Relaxed structures: amorphous Sb43S44Se13

A learned potential made each cell by melting and quenching, and DFT then relaxed it at 0 K.

A cell of the glass, with its volume free (S43Sb42Se13), relaxed in r2SCAN+rVV10:
98
Lattice="14.165 0 0 0 14.165 0 0 0 14.165" pbc="T T T"
Se 12.774 4.138 0.135
Sb 0.391 2.273 0.2
Se 7.858 7.429 0.249
S 8.778 3.928 0.798
S 6.402 1.324 1.024
Sb 11.438 13.361 1.171
S 2.203 5.363 1.256
Sb 5.617 13.161 1.293
Sb 3.37 8.136 1.538
S 5.176 9.945 1.639
S 13.176 0.8 1.794
Sb 0.623 11.349 1.769
Se 3.08 13.721 1.921
S 13.439 9.32 2.421
Sb 0.062 5.906 2.456
S 10.667 6.369 2.513
Sb 8.281 5.54 2.639
S 9.295 0.879 2.753
Sb 3.829 4.533 2.963
Se 4.955 6.859 3.204
Sb 10.78 2.765 3.343
S 2.286 10.557 3.533
S 6.643 13.042 3.513
S 0.061 3.769 3.633
Sb 10.457 8.426 3.827
Sb 7.271 1.303 4.125
Sb 7.439 9.918 4.146
S 1.27 7.047 4.398
Sb 3.118 12.8 4.374
S 8.882 3.849 4.507
Sb 0.643 0.205 4.745
Sb 0.175 9.259 4.704
S 13.202 12.222 4.811
S 8.348 7.688 4.875
S 2.908 1.879 5.135
Sb 1.966 4.242 5.209
S 11.764 1.57 5.306
Sb 10.173 13.375 5.361
S 5.457 9.888 5.598
S 11.993 7.963 5.743
Sb 11.571 5.422 5.932
Se 8.822 10.998 6.08
S 8.295 0.548 6.25
Se 5.016 5.27 6.509
Sb 6.087 12.007 6.732
Sb 3.571 7.44 6.977
S 0.475 0.133 7.225
Sb 13.281 12.241 7.264
S 13.248 4.323 7.385
Sb 3.397 1.466 7.599
Se 3.535 12.19 7.64
S 1.486 9.602 7.702
S 11.02 13.197 7.697
S 5.816 2.053 7.83
Sb 11.796 2.358 7.763
Sb 9.044 3.567 7.87
Se 9.99 5.989 7.904
S 1.916 6.045 8.195
Sb 7.08 7.441 8.566
Sb 0.241 7.746 8.749
Sb 4.652 3.984 8.764
S 4.673 8.087 9.108
S 6.667 11.373 9.09
Sb 3.003 10.449 9.534
Sb 9.295 10.507 9.555
S 6.959 5.42 9.812
Sb 5.649 13.472 10.02
S 9.278 0.741 10.315
Se 11.688 9.157 10.265
Se 0.863 12.015 10.328
Sb 12.274 5.664 10.527
Sb 0.842 2.236 10.569
S 8.041 8.657 10.585
S 2.931 0.911 10.707
Sb 9.346 3.211 10.746
S 11.861 3.223 10.652
S 1.274 8.095 10.984
S 6.346 2.235 11.653
S 9.257 11.705 11.748
Sb 11.308 13.191 11.733
Sb 7.574 0.025 12.01
Se 4.52 12.114 11.96
S 1.747 3.865 12.109
S 10.415 5.999 12.084
Sb 13.945 9.786 12.167
Sb 2.125 13.255 12.241
S 13.862 0.918 12.355
Sb 10.547 8.397 12.528
Sb 0.09 5.77 12.761
Sb 7.53 5.091 13.153
S 4.191 7.702 13.354
S 10.432 0.478 13.505
Sb 4.771 2.195 13.549
Sb 6.037 9.233 13.61
S 12.447 11.87 13.63
S 12.77 8.037 13.654
Se 1.85 10.327 13.904
Se 5.066 4.699 13.984

A cell of the glass, with its volume free (S45Sb44Se13), relaxed in r2SCAN+rVV10:
102
Lattice="14.2446 0 0 0 14.2446 0 0 0 14.2446" pbc="T T T"
Se 2.432 11.41 0.02
Sb 10.419 1.959 0.137
Sb 5.249 13.95 0.132
S 10.158 10.659 0.509
Sb 3.994 5.438 0.939
S 9.782 5.136 1.211
Sb 7.772 10.905 1.328
Se 3.635 8.077 1.412
Sb 7.541 4.198 1.476
S 13.562 9.902 1.658
Sb 1.146 12.725 1.911
Sb 10.973 12.663 1.887
S 11.84 1.987 2.146
Sb 14.178 3.452 2.168
Sb 11.376 8.859 2.24
S 12.942 5.567 2.29
Sb 8.306 13.559 2.451
S 2.261 4.933 2.771
S 6.356 5.771 2.93
S 2.879 14.104 3.033
Sb 10.936 4.549 3.38
Sb 5.851 8.37 3.402
S 5.42 11.335 3.438
Sb 2.145 7.342 3.529
S 1.963 10.779 3.457
Sb 6.15 1.824 3.831
Se 10.637 10.595 4.022
S 9.711 6.659 4.105
Sb 13.506 0.58 4.388
S 8.242 2.971 4.548
S 13.812 3.006 4.609
S 12.96 8.222 4.552
Sb 3.434 12.304 4.659
Sb 7.365 12.191 4.821
Se 11.012 0.058 4.955
S 4.148 7.597 4.994
Sb 13.328 10.683 5.121
S 7.515 8.882 5.309
S 4.957 3.322 5.426
S 6.088 14.228 5.489
Sb 6.964 4.86 5.661
S 1.294 5.749 5.879
Sb 10.833 7.821 5.922
S 0.175 0.294 6.693
Se 1.341 10.137 6.756
Se 12.06 5.681 6.924
Sb 3.715 1.095 7.179
Sb 14.183 7.353 7.271
S 5.113 10.845 7.312
Se 12.026 10.761 7.364
Sb 3.113 5.129 7.451
Sb 11.449 13.764 7.504
S 11.235 2.099 7.716
Sb 13.897 2.531 7.72
Sb 7.235 9.539 7.673
Sb 7.695 1.741 7.842
Se 8.919 12.97 7.907
S 7.632 4.197 7.998
S 6.228 7.285 8.097
S 2.378 2.907 8.333
S 2.743 13.479 8.548
Sb 0.106 11.14 8.786
S 5.482 1.218 8.884
Sb 3.537 8.489 9.104
Se 10.01 7.955 9.33
Sb 10.465 5.371 9.433
Sb 4.666 12.219 9.368
Sb 1.498 6.425 9.52
S 13.937 1.588 9.987
S 13.78 9.048 10.025
S 8.412 1.707 10.245
Sb 11.501 2.072 10.309
Sb 6.452 6.293 10.346
S 12.763 5.169 10.378
Se 2.706 10.624 10.397
Sb 8.883 13.525 10.485
S 11.329 13.815 10.515
S 7.219 10.076 10.685
Sb 11.771 9.95 11.183
S 4.568 7.648 11.298
S 3.373 4.442 11.355
Sb 8.479 8.017 11.641
Se 9.565 5.085 11.996
S 4.184 13.933 12.134
Sb 2.006 2.519 12.484
Sb 5.591 2.847 12.468
Sb 5.55 10.001 12.534
Sb 1.755 13.194 12.476
S 13.244 11.453 12.606
Sb 12.067 5.116 12.765
Sb 2.368 6.142 12.834
S 11.99 8.251 12.931
S 12.345 2.589 12.992
S 0.693 4.35 13.479
Se 6.508 5.107 13.456
Sb 14.191 9.408 13.564
S 6.873 12.067 13.583
Se 10.702 13.757 13.729
S 7.043 1.264 13.79
S 6.883 8.56 13.92
S 0.957 0.475 14.198
S 3.827 2.531 14.242

A cell of the glass, with its volume free (S43Sb42Se13), relaxed in r2SCAN+rVV10:
98
Lattice="14.1037 0 0 0 14.1037 0 0 0 14.1037" pbc="T T T"
S 2.605 4.722 0.127
S 8.905 8.954 0.228
S 5.843 3.391 0.319
Se 12.93 4.82 0.329
S 2.015 10.521 0.573
S 5.834 6.792 0.745
S 9.044 4.698 0.795
Sb 3.408 12.797 1.3
Sb 10.579 1.674 1.447
S 0.774 7.424 1.601
Sb 3.084 8.489 1.634
Sb 13.987 10.484 1.842
S 13.981 12.959 1.757
S 4.701 0.937 2.146
Sb 7.051 0.037 2.198
S 5.175 11.279 2.153
Se 10.181 13.337 2.202
Sb 7.067 4.346 2.27
Sb 10.79 7.119 2.436
Sb 1.496 4.828 3.014
Sb 7.034 8.58 3.06
S 12.628 1.831 3.171
S 7.876 2.132 3.264
S 3.773 5.833 3.255
S 11.458 9.263 3.644
S 8.702 6.895 3.739
Sb 12.433 13.523 3.658
S 2.116 2.535 3.932
S 8.132 10.604 3.938
S 11.875 5.69 4.049
S 2.531 9.256 4.086
Sb 5.075 11.45 4.647
Sb 4.696 1.203 4.731
Sb 10.714 3.397 4.716
S 6.604 13.519 4.723
Sb 2.749 13.183 4.94
Sb 13.413 8.598 5.099
Sb 3.482 7.297 5.237
S 5.889 8.059 5.168
Se 0.843 5.648 5.45
S 0.036 10.919 5.512
S 10.587 11.945 5.621
Sb 9.558 9.71 5.747
Se 8.434 4.513 5.998
Sb 1.516 3.219 6.249
S 10.004 1.203 6.454
S 12.335 3.721 6.561
S 3.773 4.024 6.831
S 13.38 13.981 6.755
Sb 12.487 11.679 7.234
S 12.196 8.355 7.263
Sb 5.96 6.155 7.628
Sb 8.286 2.608 7.703
Se 5.031 0.857 7.795
Sb 3.459 12.911 7.802
Sb 10.846 5.352 7.859
S 5.49 11.434 7.855
Sb 11.926 1.354 8.141
Sb 7.223 13.177 8.083
Se 8.255 7.265 8.161
Se 8.89 10.891 8.189
Sb 14.081 7.265 8.642
S 2.804 9.26 8.804
Sb 3.833 3.433 9.248
S 0.858 2.191 9.436
S 9.829 3.615 9.357
Se 10.976 13.242 9.438
S 6.128 4.463 9.468
S 0.567 11.907 9.565
S 12.565 5.605 9.661
Sb 4.453 7.629 9.744
Sb 7.958 9.173 9.902
Se 2.691 5.722 10.135
S 7.046 13.381 10.562
S 13.803 8.498 10.728
S 10.274 8.941 10.71
Sb 1.601 10.053 10.857
Sb 13.315 13.455 10.97
Sb 9.265 0.087 11.389
Sb 0.486 3.535 11.351
Sb 3.484 13.871 11.491
S 7.705 6.767 11.854
S 3.71 2.043 12.379
Sb 11.877 3.621 12.396
S 9.593 12.05 12.487
Sb 9.992 7.468 12.637
Se 3.268 7.999 12.843
S 1.4 13.617 12.806
Sb 4.539 5.672 12.964
Sb 7.919 3.41 13.094
Se 4.894 12.589 13.239
Sb 6.692 8.524 13.302
Sb 0.843 6.357 13.408
Sb 11.876 12.314 13.399
Se 12.203 1.236 13.46
Sb 1.522 1.967 13.606
Se 12.562 9.799 13.801
S 8.344 1.116 13.899

A cell of the glass, with its volume free (S45Sb44Se13), relaxed in r2SCAN+rVV10:
102
Lattice="14.2543 0 0 0 14.2543 0 0 0 14.2543" pbc="T T T"
Sb 11.779 1.086 0.045
Sb 3.079 5.807 0.059
S 4.109 3.475 0.323
S 13.732 10.283 0.282
S 8.731 3.464 0.404
S 2.522 8.879 0.481
S 12.379 3.417 0.637
Sb 11.577 11.413 0.591
S 8.176 12.155 0.622
Sb 8.248 0.389 1.003
Sb 7.72 5.696 0.988
Se 6.39 9.018 1.078
Sb 0.697 13.229 1.114
S 1.203 4.716 1.221
S 4.52 12.147 1.305
S 2.307 0.768 1.862
Se 9.917 6.609 1.926
Sb 14.022 6.531 2.023
S 4.415 6.249 2.111
Sb 6.597 11.334 2.321
Sb 4.01 8.648 2.359
Sb 10.884 4.007 2.574
S 13.312 14.101 2.758
Sb 5.065 2.113 2.936
S 7.114 0.084 3.153
S 6.981 3.682 3.34
Se 10.493 1.321 3.533
Sb 0.729 1.615 3.547
S 1.656 11.451 3.459
S 1.363 7.516 3.667
S 12.572 10.327 3.821
Se 13.003 4.999 3.875
S 3.123 3.514 4.1
Sb 10.505 11.699 4.051
Sb 3.356 13.055 4.339
S 9.032 9.719 4.46
Sb 8.284 1.977 4.666
S 6.882 6.939 4.675
Sb 10.554 7.864 5.104
Sb 14.133 11.724 5.19
S 5.207 1.15 5.329
S 1.674 0.26 5.448
S 9.677 4.207 5.472
Sb 3.939 6.155 5.564
Sb 14.131 7.816 5.645
Sb 6.202 9.119 5.706
S 11.066 12.425 6.28
Sb 3.504 2.604 6.353
Sb 8.434 6.349 6.525
S 7.45 12.708 6.456
Se 3.942 11.77 6.577
Se 0.964 9.866 6.713
Sb 1.332 5.559 6.823
Sb 13.197 2.521 6.947
S 4.277 8.172 6.97
Se 5.247 4.474 7.109
Sb 9.325 14.205 7.102
S 11.358 8.837 7.223
Sb 5.507 13.745 7.595
S 13.14 0.191 7.73
Sb 10.464 3.354 7.679
S 7.544 8.714 7.775
Sb 9.592 10.33 8.015
S 11.306 5.623 8.113
S 7.41 1.331 8.593
S 2.123 6.45 9.026
Se 14.095 3.347 9.245
Sb 5.311 9.947 9.338
Se 9.953 13.227 9.47
Sb 0.022 7.5 9.793
S 5.936 12.564 9.847
Se 1.886 0.926 9.983
Sb 3.499 4.202 10.033
S 0.012 12.068 10.11
Sb 13.569 0.24 10.171
Sb 12.508 5.189 10.203
S 10.238 9.433 10.229
Sb 2.432 12.386 10.153
Sb 7.819 14.217 10.546
Sb 7.318 6.141 10.684
Se 3.023 9.596 10.667
Se 8.41 3.725 10.764
S 4.692 2.03 11.226
S 6.635 9.173 11.167
S 4.95 5.684 11.412
S 1.8 4.135 11.861
Sb 9.222 10.974 11.858
S 10.779 1.794 12.124
S 0.541 7.545 12.183
Sb 13.169 9.457 12.297
Sb 2.486 1.806 12.508
S 11.297 12.272 12.539
Sb 10.184 4.133 12.696
Se 2.675 12.73 12.743
S 8.18 6.716 12.898
Sb 4.516 9.014 12.936
Sb 6.077 3.128 13.066
S 11.529 7.84 13.149
Sb 5.081 11.855 13.175
S 14.009 0.46 13.436
S 6.118 0.832 14.055
Sb 9.755 9.186 14.145

A cell of the glass, with its volume free (S43Sb42Se13), relaxed in r2SCAN+rVV10:
98
Lattice="14.1177 0 0 0 14.1177 0 0 0 14.1177" pbc="T T T"
S 11.309 8.923 0.03
S 10.278 1.589 0.128
S 2.83 5.585 0.054
Sb 1.501 0.17 0.247
S 9.917 12.152 0.169
S 13.461 3.354 0.732
S 2.186 12.005 0.828
Se 13.179 13.562 0.912
Se 0.084 8.04 1.082
Sb 12.186 5.628 1.395
Sb 4.486 6.482 1.701
S 3.553 8.79 1.671
Sb 10.619 10.469 1.832
Sb 7.403 0.542 2.036
Sb 11.811 2.096 2.015
Se 8.079 9.738 1.96
S 10.258 4.13 2.233
S 6.669 2.839 2.588
Se 5.003 13.737 2.619
S 10.97 7.512 2.954
Sb 1.623 8.09 3.147
Sb 8.245 7.55 3.307
S 2.749 5.953 3.513
Se 13.623 5.395 3.553
S 1.587 0.55 3.746
Sb 4.621 2.021 3.701
Sb 5.406 10.363 3.719
S 10.183 12.691 3.93
S 5.765 7.971 4.22
Sb 8.958 4.288 4.648
S 12.717 10.654 4.647
S 3.092 10.632 4.767
Sb 8.187 13.934 4.768
Sb 13.555 14.022 4.781
Sb 12.092 6.866 5.043
Se 9.82 1.861 5.1
Sb 1.43 2.86 5.082
S 9.225 8.334 5.439
S 4.753 4.58 5.597
S 5.726 1.254 5.75
S 13.312 2.153 5.757
S 6.7 10.991 5.799
Sb 3.243 12.854 5.818
S 10.872 4.971 6.02
Sb 10.745 11.329 5.998
S 0.89 5.119 6.596
Sb 3.121 6.185 6.565
Sb 0.077 10.12 6.554
Sb 7.142 8.685 6.691
Se 0.773 12.79 6.825
S 11.478 13.542 7.014
Se 2.524 1.848 7.349
Se 7.843 4.308 7.365
Sb 5.343 3.068 7.474
Sb 4.38 9.84 7.846
Sb 9.591 2.412 8.05
S 3.947 12.202 8.131
S 12.453 10.103 8.163
S 7.678 0.958 8.401
Sb 8.379 12.651 8.539
S 3.476 5.12 8.849
Se 8.485 9.592 8.778
Sb 1.444 3.696 8.921
Sb 10.236 6.915 9.057
Se 2.371 8.846 9.228
Sb 12.377 13.099 9.293
Se 12.934 1.559 9.438
S 11.7 4.881 9.474
S 6.181 6.896 9.723
Sb 6.223 9.955 10.213
Sb 13.547 7.888 10.312
S 6.693 12.43 10.283
S 10.09 12.937 10.29
Sb 1.662 11.067 10.439
S 5.902 2.394 10.688
Sb 8.137 5.724 10.677
S 9.754 2.257 10.783
Sb 3.318 0.531 10.941
S 11.208 7.91 11.117
S 2.62 2.862 11.219
Sb 4.505 6.405 11.497
Sb 11.042 4.169 11.739
S 14.114 9.806 11.812
S 3.733 10.736 11.815
S 1.15 13.728 11.941
Sb 13.352 2.42 11.977
S 0.28 6.199 11.954
Sb 7.746 1.69 12.194
S 8.314 9.664 12.349
Sb 10.618 10.538 12.441
Sb 4.973 3.693 12.598
Sb 11.791 0.154 12.924
Sb 8.424 7.33 13.122
S 4.445 0.288 13.156
Sb 1.783 7.691 13.235
S 7.451 3.751 13.432
Se 5.839 7.699 13.381
Sb 4.368 12.012 13.846

A cell of the glass, with its volume free (S45Sb44Se13), relaxed in r2SCAN+rVV10:
102
Lattice="14.4096 0 0 0 14.4096 0 0 0 14.4096" pbc="T T T"
Sb 3.403 13.32 0.236
S 11.192 13.865 0.292
S 5.956 1.714 0.377
Se 0.181 4.389 0.564
S 4.146 4.745 0.731
Sb 8.81 13.375 0.84
Sb 11.459 1.829 1.06
Sb 6.542 4.081 1.207
Sb 7.635 8.572 1.227
Sb 4.078 7.131 1.424
Sb 10.911 5.893 1.516
S 4.112 11.342 1.504
Sb 0.855 13.269 1.663
S 0.618 1.328 1.879
Sb 4.252 1.096 2.039
S 11.667 8.189 2.13
S 9.297 2.05 2.203
S 6.316 6.753 2.496
Sb 14.173 7.54 2.494
Sb 11.808 12.029 2.484
S 0.453 10.078 2.678
S 9.372 12.174 2.911
Se 12.851 5.142 3.341
S 6.246 3.065 3.444
Sb 2.517 4.314 3.439
S 2.536 6.814 3.399
S 9.348 5.453 3.482
S 5.572 14.004 3.511
Se 12.461 14.235 3.743
Sb 4.086 12.066 3.809
S 1.885 13.173 3.909
Sb 10.269 3.26 4.225
Sb 8.256 8.83 4.632
S 5.799 9.078 4.691
Se 11.793 10.656 4.877
Sb 4.962 4.581 4.969
Sb 0.022 10.198 5.029
S 14.116 7.687 5.064
Sb 11.623 6.795 5.153
Se 0.786 4.007 5.423
S 8.501 0.633 5.657
Sb 0.216 0.777 6.131
S 8.403 10.821 6.106
Sb 11.666 13.162 6.066
Sb 3.639 2.317 6.177
Sb 8.018 3.005 6.192
S 8.595 7.173 6.418
Sb 6.49 13.967 6.521
Sb 5.993 10.563 6.655
Se 11.937 4.852 6.789
S 12.296 1.431 6.896
S 13.936 12.892 6.933
S 3.354 6.186 7.106
S 11.759 8.385 7.741
Se 5.586 1.604 7.814
Sb 2.046 4.185 7.756
Sb 2.057 7.976 8.228
Se 6.076 8.532 8.242
S 9.284 2.874 8.303
Sb 9.267 8.64 8.328
S 0.991 1.252 8.473
S 7.442 12.84 8.649
S 10.979 11.864 8.696
Sb 11.896 6.281 9.01
Sb 9.617 13.927 9.039
Sb 13.083 0.802 9.192
Se 0.281 6.532 9.327
S 3.346 12.534 9.321
Sb 5.959 5.401 9.537
S 9.342 6.68 9.793
S 0.025 11.016 9.794
S 12.219 2.978 9.922
S 4.18 3.796 9.903
Sb 8.263 3.824 10.325
Sb 5.098 9.611 10.425
Sb 5.119 14.046 10.387
Se 3.23 7.802 10.568
Sb 12.267 11.787 10.895
Sb 1.553 12.637 10.94
S 11.132 9.649 11.105
S 7.01 1.87 11.377
S 9.594 13.711 11.483
S 3.426 0.893 11.711
Sb 8.182 11.684 11.704
Sb 7.204 8.106 11.86
S 6.099 5.913 11.967
Sb 4.885 2.86 12.129
Sb 0.732 9.261 12.052
Sb 12.749 3.314 12.299
S 2.458 10.928 12.529
Se 5.966 12.728 12.555
S 14.033 1.243 12.711
Sb 0.553 5.936 12.87
Se 12.437 6.664 12.853
S 10.597 2.73 13.315
Sb 11.563 9.113 13.529
S 13.555 10.584 13.544
Se 5.814 9.065 13.835
S 9.03 11.24 13.984
S 1.489 7.827 14.076
Sb 1.396 2.244 14.175
S 8.963 7.112 14.298
